Relaxed structures: amorphous Hf54Si27Zr19 oxide

A learned potential made each cell by melting and quenching, and DFT then relaxed it at 0 K.

A cell of the glass, with its volume free (Hf18O66Si9Zr6), relaxed in r2SCAN+rVV10:
99
Lattice="10.7899 0 0 0 10.7899 0 0 0 10.7899" pbc="T T T"
O 10.573 7.815 0.017
O 4.245 0.594 0.304
O 1.607 1.216 0.527
O 5.072 3.296 0.504
Si 4.178 4.695 0.478
O 9.033 2.671 0.569
O 0.572 3.732 0.867
O 2.472 7.181 0.865
O 9.779 10.699 1.073
Si 7.241 7.024 1.16
Hf 9.499 4.549 1.319
O 8.195 8.407 1.313
O 7.28 0.322 1.557
Zr 10.774 1.794 1.583
O 1.47 9.368 1.591
Hf 10.25 8.897 1.665
O 5.912 7.501 1.896
O 3.777 5.132 1.952
O 7.644 5.614 2.029
Si 2.638 8.245 2.048
O 3.91 9.284 1.959
Hf 5.961 9.497 2.087
Hf 3.033 0.571 2.197
O 6.793 3.291 2.809
O 10.268 5.694 2.81
O 3.425 2.363 2.9
O 5.06 0.432 2.982
O 10.033 3.25 2.959
O 0.973 1.061 3.136
Hf 6.763 1.349 3.182
Si 6.952 4.79 3.393
Hf 3.513 4.151 3.581
O 2.431 7.756 3.558
O 10.128 8.735 3.617
Si 0.023 4.487 3.772
O 1.613 4.461 3.804
O 7.126 9.806 3.77
O 5.51 5.299 3.902
O 2.732 10.536 4.123
O 8.031 4.881 4.581
O 4.982 8.341 4.946
O 7.508 1.605 5
Hf 1.244 0.694 5.15
Si 10.44 8.363 5.117
O 10.183 1.646 5.248
Zr 3.091 8.825 5.184
O 10.38 4.394 5.361
O 0.116 6.84 5.43
Hf 7.086 9.01 5.534
O 3.928 4.528 5.619
O 6.987 6.976 5.56
Hf 4.986 6.379 5.664
O 0.646 9.486 5.782
O 1.931 2.422 5.862
Si 8.736 1.375 5.977
Hf 8.834 6.011 6.03
O 9.037 8.223 5.98
O 2.899 7.056 6.23
O 8.7 10.637 6.54
O 4.708 1.644 6.573
O 5.973 10.073 6.699
O 3.265 10.211 6.727
Hf 0.159 3.079 6.832
Si 4.675 0.124 7.113
Hf 3.537 3.191 7.071
Hf 1.247 6.295 7.117
O 8.897 2.495 7.211
O 0.548 0.903 7.349
O 5.227 6.346 7.55
O 1.756 4.315 7.581
O 10.215 5.355 7.633
O 7.919 6.171 7.872
Zr 10.161 9.883 7.906
O 0.086 7.884 8.012
O 4.924 3.819 8.405
O 3.023 1.988 8.742
O 4.911 0.197 8.754
O 0.119 2.854 9.025
Hf 6.224 5.473 8.982
O 1.709 6.36 9.112
O 8.694 8.957 9.119
Zr 9.348 6.907 9.172
O 1.031 9.951 9.243
Hf 1.369 1.117 9.291
O 9.559 0.571 9.351
Hf 8.698 2.477 9.352
O 7.185 3.723 9.386
O 7.131 1.197 9.712
Zr 5.278 2.259 9.693
Hf 1.097 4.514 9.835
O 3.544 9.016 9.823
Zr 1.734 8.147 10.045
Si 4.642 10.116 10.129
O 9.963 5.308 10.312
O 2.898 4.251 10.394
O 7.543 6.583 10.409
O 5.048 5.821 10.52
Hf 8.089 10.388 10.544
O 6.082 9.539 10.689

A cell of the glass, with its volume free (Hf18O68Si9Zr7), relaxed in r2SCAN+rVV10:
102
Lattice="10.9685 0 0 0 10.9685 0 0 0 10.9685" pbc="T T T"
O 1.073 3.705 0.075
O 5.826 0.816 0.254
O 3.278 4.916 0.321
Si 1.685 5.225 0.338
Hf 7.544 5.933 0.577
O 3.46 2.126 0.814
O 1.879 8.387 0.814
O 10.095 9.792 0.868
O 8.13 1.873 0.983
O 5.68 5.635 1.116
Si 0.787 9.65 1.082
Si 9.137 3.1 1.207
O 1.533 0.069 1.379
O 5.783 8.737 1.421
Si 6.682 1.327 1.529
Zr 1.615 2.013 1.589
O 8.574 4.577 1.564
Zr 7.631 9.3 1.63
O 1.124 5.934 1.66
Zr 4.425 3.822 1.82
O 10.496 2.511 1.966
O 5.912 2.566 2.208
O 7.613 7.142 2.197
O 7.071 0.051 2.464
O 2.433 3.703 2.484
Hf 5.343 7.254 2.644
Hf 2.089 7.397 2.629
O 3.644 6.054 2.746
O 0.68 9.011 2.788
O 3.823 8.53 3.381
O 1.491 1.588 3.62
O 8.587 2.813 3.615
O 8.488 9.08 3.743
O 9.899 6.918 3.782
O 4.408 3.839 4
O 6.253 5.67 3.981
Zr 10.509 2.077 4.103
Hf 7.931 6.792 4.213
O 6.288 8.16 4.205
O 3.658 0.095 4.343
Hf 2.544 4.612 4.26
O 1.512 6.43 4.314
O 0.492 3.958 4.419
Hf 10.384 9.021 4.352
O 10.182 0.111 4.467
Si 3.773 9.51 4.71
Si 8.167 3.366 5.058
Hf 10.7 5.627 5.117
O 8.689 4.953 5.152
Hf 2.453 1.273 5.405
O 2.367 8.94 5.354
Hf 5.338 4.86 5.507
Zr 7.254 9.429 5.483
O 6.686 3.153 5.718
O 3.64 5.934 5.692
O 0.042 7.638 5.84
O 2.852 3.191 5.943
O 5.004 9.53 5.899
O 9.194 2.468 5.99
O 0.599 1.479 6.1
O 8.065 7.636 6.067
O 7.56 0.355 6.162
O 9.459 9.534 6.27
Hf 2.11 7.308 6.504
Hf 9.811 0.52 6.648
O 1.121 5.412 6.659
O 2.886 0.163 7.109
O 6.382 5.607 7.056
Hf 7.183 1.858 7.521
Hf 9.811 7.823 7.512
Zr 2.106 3.915 7.735
O 3.269 8.357 7.897
Hf 4.529 9.974 7.93
O 8.919 6.11 8.058
O 0.794 7.792 8.14
O 0.031 10.767 8.096
O 5.498 1.063 8.234
O 7.686 3.649 8.204
Si 7.518 5.251 8.159
O 3.593 5.012 8.346
O 8.763 0.978 8.448
O 0.261 3.509 8.477
O 6.322 9.169 8.601
Hf 1.812 0.423 8.865
O 2.699 2.242 8.923
O 9.004 9.057 8.877
O 6.808 5.653 9.613
O 3.525 10.618 9.593
Hf 2.159 7.982 9.743
Si 7.533 9.027 9.652
Hf 4.69 5.498 9.921
Zr 9.863 10.752 9.928
Si 10.959 3.055 9.964
O 1.37 6.15 10.024
Hf 4.544 1.721 10.088
O 0.301 1.444 10.2
O 3.966 7.305 10.204
O 0.906 9.829 10.165
O 5.224 3.521 10.371
O 9.537 3.408 10.585
O 7.86 10.29 10.647
O 7.723 7.822 10.723

A cell of the glass, with its volume free (Hf18O66Si9Zr6), relaxed in r2SCAN+rVV10:
99
Lattice="10.8784 0 0 0 10.8784 0 0 0 10.8784" pbc="T T T"
O 9.128 4.56 0.035
O 4.207 9.111 0.022
Hf 10.637 0.097 0.128
O 9.887 9.051 0.078
O 1.758 1.92 0.179
Si 0.598 3.074 0.249
O 4.079 0.627 0.442
Si 3.365 2.07 0.546
Hf 3.549 7.333 0.674
O 7.237 2.216 0.819
O 7.055 5.339 1.123
O 1.397 7.037 1.096
O 6.884 9.457 1.073
O 5.427 7.206 1.546
O 0.702 3.963 1.581
Si 8.52 4.773 1.568
Hf 5.042 9.902 1.832
Hf 7.37 7.427 1.905
O 3.425 2.658 2.045
O 10.833 10.78 2.001
O 3.454 5.898 2.327
O 9.173 6.072 2.292
O 3.633 8.622 2.427
Zr 1.507 5.515 2.541
O 8.598 3.582 2.612
O 5.278 0.863 2.796
Hf 7.166 2.222 2.832
O 7.975 0.478 2.91
O 8.769 8.342 3.093
Si 4.282 2.069 3.293
Hf 4.742 7.098 3.512
O 6.068 8.954 3.469
Si 0.251 10.828 3.61
O 5.402 3.157 3.787
O 6.806 6.537 3.791
O 0.468 6.743 3.769
O 1.552 9.853 3.767
O 0.515 1.51 3.904
Hf 8.027 9.885 4.106
Hf 9.419 6.808 4.271
O 3.246 1.616 4.408
O 1.767 4.609 4.531
O 9.941 10.231 4.544
O 2.976 7.541 4.57
Si 2.473 9.118 4.85
O 7.872 2.259 5.072
O 4.84 5.666 5.146
Hf 1.358 2.57 5.313
O 8.618 5.25 5.282
O 3.746 9.973 5.303
Hf 1.559 6.41 5.612
Hf 6.76 6.161 5.84
O 8.14 7.912 5.809
O 7.255 10.696 5.858
Hf 4.723 3.831 6.037
O 5.502 1.877 6.115
O 1.555 8.641 6.14
Si 7.062 1.406 6.228
O 10.637 3.271 6.201
O 10.526 6.68 6.157
O 1.542 0.566 6.379
Hf 3.7 0.8 6.4
O 3.017 2.829 6.476
Hf 8.745 3.584 6.465
O 6.668 4.295 6.499
O 5.508 7.509 6.931
O 2.684 5.94 7.144
Zr 6.567 9.211 7.226
O 5.232 10.666 7.412
O 7.856 1.895 7.566
Hf 9.387 7.469 7.602
Hf 1.567 9.958 7.796
O 4.66 3.928 8.058
O 7.711 6.335 8.087
Zr 3.815 7.081 8.236
O 3.321 9.025 8.182
O 8.407 9.132 8.163
O 0.127 8.517 8.266
O 3.005 0.614 8.396
O 9.174 3.862 8.546
O 6.139 9.261 9.219
O 5.796 1.567 9.338
Si 5.193 3.096 9.313
O 10.254 6.332 9.252
Zr 4.469 10.563 9.398
Si 10.067 4.748 9.563
O 6.617 3.876 9.68
O 2.453 7.211 9.767
Hf 8 2.252 9.917
O 0.649 4.12 9.867
Hf 6.82 5.877 9.914
O 4.944 6.444 9.864
O 1.19 10.009 9.953
O 8.723 0.346 10.064
Zr 0.566 7.909 10.239
Zr 7.919 9.363 10.226
O 4.031 3.18 10.456
O 7.902 7.355 10.74
O 10.15 2.151 10.855

A cell of the glass, with its volume free (Hf18O66Si9Zr6), relaxed in r2SCAN+rVV10:
99
Lattice="10.7597 0 0 0 10.7597 0 0 0 10.7597" pbc="T T T"
Zr 6.335 0.501 0.13
O 0.204 2.012 0.28
O 6.803 5.139 0.314
O 8.782 3.226 0.613
Si 9.394 1.721 0.662
O 3.536 2.326 0.659
O 1.96 6.847 0.66
O 6.234 2.262 0.982
O 7.176 9.597 0.987
O 4.547 10.43 1.07
Hf 6.424 6.943 1.186
O 9.742 9.589 1.153
Hf 2.568 0.615 1.439
O 1.585 3.993 1.361
Hf 3.737 4.195 1.621
Hf 0.462 8.166 1.578
O 1.807 9.59 1.611
Hf 7.257 3.7 1.754
O 4.708 6.159 1.993
O 9.219 1.141 2.2
O 7.887 7.801 2.252
O 10.206 6.378 2.368
Si 4.899 10.126 2.641
Zr 8.378 9.828 2.763
O 1.5 1.482 2.924
O 7.272 5.527 2.878
O 6.326 0.077 3.009
O 5.251 3.643 3.025
Hf 0.808 5.062 3
O 4.675 8.624 3.095
O 1.648 7.389 3.242
O 3.897 0.549 3.279
O 10.082 3.81 3.289
O 2.857 5.02 3.263
O 10.229 8.781 3.405
O 7.461 2.78 3.6
Hf 3.704 6.901 3.639
Hf 8.766 6.878 3.834
Hf 9.399 2.133 4.056
Hf 5.668 1.726 4.212
O 8.397 0.384 4.521
Hf 6.363 4.791 4.575
O 7.943 8.61 4.584
Zr 2.235 1.086 4.682
O 5.09 6.184 4.845
Hf 0.824 8.39 4.867
O 3.847 2.502 5.042
O 0.935 4.834 5.135
O 2.033 9.969 5.061
O 0.22 1.657 5.337
O 8.091 5.537 5.335
O 10.224 6.901 5.346
O 2.464 7.09 5.521
O 5.442 0.392 5.639
O 6.258 3.099 5.838
O 8.804 2.995 5.876
O 10.204 9.677 6.001
Si 1.972 5.671 6.12
Hf 8.128 9.914 6.085
O 3.245 4.748 6.432
Si 3.501 3.169 6.506
Zr 9.839 5.091 6.466
O 2.09 2.306 6.669
Si 7.524 2.622 6.832
Si 0.471 2.147 6.903
O 6.627 8.979 6.989
O 7.422 1.014 7.144
O 0.992 5.934 7.382
O 10.642 3.487 7.471
Si 10.58 10.018 7.547
Hf 5.45 10.718 7.587
O 3.361 0.333 7.806
O 0.221 0.811 7.807
O 4.356 2.862 7.795
O 1.009 9.011 7.933
O 7.648 3.55 8.149
O 6.359 6.054 8.118
O 4.426 8.928 8.126
O 9.162 9.66 8.228
O 9.359 5.971 8.263
Hf 6.054 7.93 8.676
Hf 2.69 9.494 8.84
Hf 7.701 5.234 9.195
O 2.61 7.301 9.16
O 5.303 1.114 9.317
Hf 3.404 1.905 9.315
Zr 0.568 6.44 9.334
O 6.703 9.798 9.322
O 1.879 3.174 9.463
O 7.55 7.382 10.11
O 2.42 0.224 10.152
O 0.014 4.789 10.272
O 10.401 7.885 10.293
Zr 8.66 9.233 10.252
O 8.523 0.735 10.457
Si 3.358 6.689 10.518
O 4.826 7.517 10.519
O 3.708 5.109 10.574
Si 0.893 3.488 10.69

A cell of the glass, with its volume free (Hf18O68Si9Zr7), relaxed in r2SCAN+rVV10:
102
Lattice="11.0784 0 0 0 11.0784 0 0 0 11.0784" pbc="T T T"
Zr 0.208 1.584 0.025
O 8.026 6.71 0.15
O 7.796 3.049 0.239
Hf 1.394 7.38 0.166
O 1.194 0.02 0.796
O 4.908 8.794 0.787
O 1.433 2.787 0.907
O 9.45 1.327 0.967
O 10.492 7.212 0.97
O 6.029 5.002 1.146
O 10.011 3.901 1.297
Si 8.878 7.402 1.312
Si 8.84 2.8 1.475
O 3.683 3.96 1.569
O 1.418 5.7 1.579
O 3.599 1.349 1.695
O 8.463 8.887 1.747
Si 2.705 2.673 1.869
O 2.327 8.17 1.923
Si 3.942 8.538 2.018
O 6.449 11.01 2.116
Hf 10.656 5.474 2.366
O 8.803 6.429 2.7
O 8.242 2.847 2.946
Hf 5.357 4.41 2.931
O 4.312 7.196 2.925
Hf 4.785 0.569 3.019
Hf 2.371 6.435 3.218
O 4.082 9.676 3.197
Zr 7.559 9.854 3.23
O 5.633 2.484 3.36
O 2.191 2.676 3.399
O 0.465 7.008 3.671
O 0.171 4.437 3.938
O 3.645 4.992 3.996
O 8.696 0.22 4.079
O 6.63 5.209 4.139
O 6.5 8.351 4.19
Hf 7.349 1.873 4.497
O 0.331 10.054 4.52
O 6.144 0.172 4.601
Hf 7.778 6.744 4.656
O 9.178 8.281 4.763
O 3.529 0.976 4.88
Si 2.348 2.132 4.916
Hf 4.497 8.247 4.879
O 2.624 7.145 5.235
Hf 0.007 8.217 5.186
Hf 10.325 0.382 5.275
O 0.767 1.832 5.4
O 9.144 2.26 5.487
Zr 10.348 3.795 5.532
O 8.996 5.347 5.63
O 2.873 3.277 5.914
O 5.113 6.683 5.915
Zr 3.477 5.178 6.048
O 6.186 2.328 6.104
O 4.292 9.658 6.138
Hf 5.091 0.357 6.374
O 11.017 6.657 6.719
O 7.559 7.254 6.744
O 9.76 10.519 6.889
O 0.883 9 7.069
O 6.794 10.731 7.072
O 4.853 4.713 7.409
O 10.212 4.06 7.531
O 1.961 5.155 7.519
Zr 9.208 6.139 7.619
Hf 5.856 6.519 7.801
Zr 1.589 7.301 7.949
Hf 5.968 3.114 8.009
Zr 7.741 9.322 7.959
O 4.699 1.454 8.167
O 3.628 7.334 8.236
O 7.314 5.144 8.274
O 9.402 8.072 8.326
Hf 10.698 9.737 8.532
O 7.63 2.244 8.558
O 6.292 8.297 8.795
O 4.522 10.044 8.98
Si 10.167 3.587 9.075
Si 1.803 4.582 9.063
O 0.693 3.436 9.414
O 8.766 10.488 9.397
O 0.836 0.037 9.481
Si 4.647 0.46 9.518
O 0.616 8.277 9.532
O 9.85 2.091 9.603
O 3.137 4.009 9.662
O 9.357 4.857 9.673
O 1.185 5.965 9.674
O 5.713 3.741 9.926
O 5.575 6.277 9.908
Hf 4.501 8.241 9.952
Hf 7.947 1.196 10.133
O 3.227 0.714 10.278
O 6.026 0.708 10.318
Hf 7.337 4.984 10.48
O 2.592 9.166 10.599
Si 2.064 10.687 10.563
Hf 4.348 4.926 10.92
O 3.324 6.702 10.987

A cell of the glass, with its volume free (Hf18O66Si9Zr6), relaxed in r2SCAN+rVV10:
99
Lattice="10.7954 0 0 0 10.7954 0 0 0 10.7954" pbc="T T T"
O 2.004 8.379 0.079
O 9.511 2.107 0.396
Hf 0.447 0.756 0.527
O 10.405 6.977 0.528
Si 7.261 7.687 0.453
Hf 4.075 1.249 0.623
O 5.849 6.909 0.597
O 3.555 5.524 0.916
O 6.174 3.599 1.185
Si 4.5 6.777 1.441
O 10.78 9.559 1.385
O 2.315 0.208 1.48
O 1.337 4.603 1.653
O 3.035 2.698 1.762
O 8.084 7.905 1.833
O 3.885 8.223 1.775
O 9.281 4.492 1.984
Hf 10.673 5.863 2.079
O 5.288 1.315 2.188
O 0.396 1.876 2.238
Hf 2.087 8.963 2.245
Hf 9.349 2.655 2.531
Si 5.895 2.775 2.545
Hf 3.205 4.524 2.754
O 1.375 7.159 2.798
Hf 9.05 9.389 2.753
O 4.835 6.114 2.895
O 8.962 0.584 3.008
O 7.33 2.484 3.254
Hf 2.021 1.311 3.407
O 4.959 3.641 3.566
O 1.188 10.207 3.622
O 7.479 5.079 4.049
O 3.601 0.188 4.079
O 10.093 8.689 4.138
O 2.258 3.212 4.205
O 10.515 5.911 4.247
O 7.441 9.756 4.329
O 3.02 5.543 4.543
O 2.829 8.438 4.485
Hf 7.571 0.919 4.573
O 9.514 3.166 4.624
Zr 5.712 5.591 4.595
Hf 1.484 6.892 4.862
O 0.645 1.317 5.009
Si 3.489 9.791 5.166
Zr 8.997 5.083 5.297
O 6.434 7.209 5.39
Hf 0.269 10.071 5.418
O 5.954 1.201 5.705
O 4.885 9.463 5.906
Hf 2.706 3.931 5.97
O 8.802 0.945 6.098
Hf 6.766 8.962 6.131
O 2.323 10.284 6.244
O 4.664 4.608 6.312
O 0.611 8.124 6.324
Hf 10.303 2.31 6.408
O 1.449 5.482 6.41
O 9.242 9.259 6.498
O 3.572 2.121 6.562
O 7.183 4.822 6.686
O 9.034 6.672 6.946
Si 5.015 1.472 6.973
O 9.878 4.221 7.001
O 0.205 0.366 7.299
O 1.338 2.879 7.251
Si 10.058 7.93 7.332
Si 5.835 4.263 7.367
Zr 2.167 0.881 7.827
O 5.822 2.688 7.81
O 7.067 10.456 7.813
O 4.387 0.413 8.039
O 6.58 7.973 7.998
Hf 0.566 5.121 8.189
Zr 9.078 10.692 8.156
Hf 7.478 6.324 8.372
O 9.445 1.983 8.499
O 0.271 7.062 8.547
O 9.423 8.672 8.707
O 5.831 5.023 8.798
O 2.324 4.862 9.025
O 4.151 8.406 8.985
O 1.858 9.982 9.027
Zr 5.701 9.792 9.23
O 8.022 3.801 9.669
Si 9.411 2.994 9.798
O 10.733 3.981 9.812
Si 3.008 9.146 9.826
O 10.101 10.549 9.998
O 1.707 1.766 10.054
Hf 6.111 3.155 10.069
O 4.053 2.968 10.214
O 8.03 6.745 10.165
Hf 0.019 8.511 10.24
O 5.946 1.193 10.253
O 4.023 10.225 10.549
O 6.979 9.166 10.62
Zr 2.204 3.812 10.653
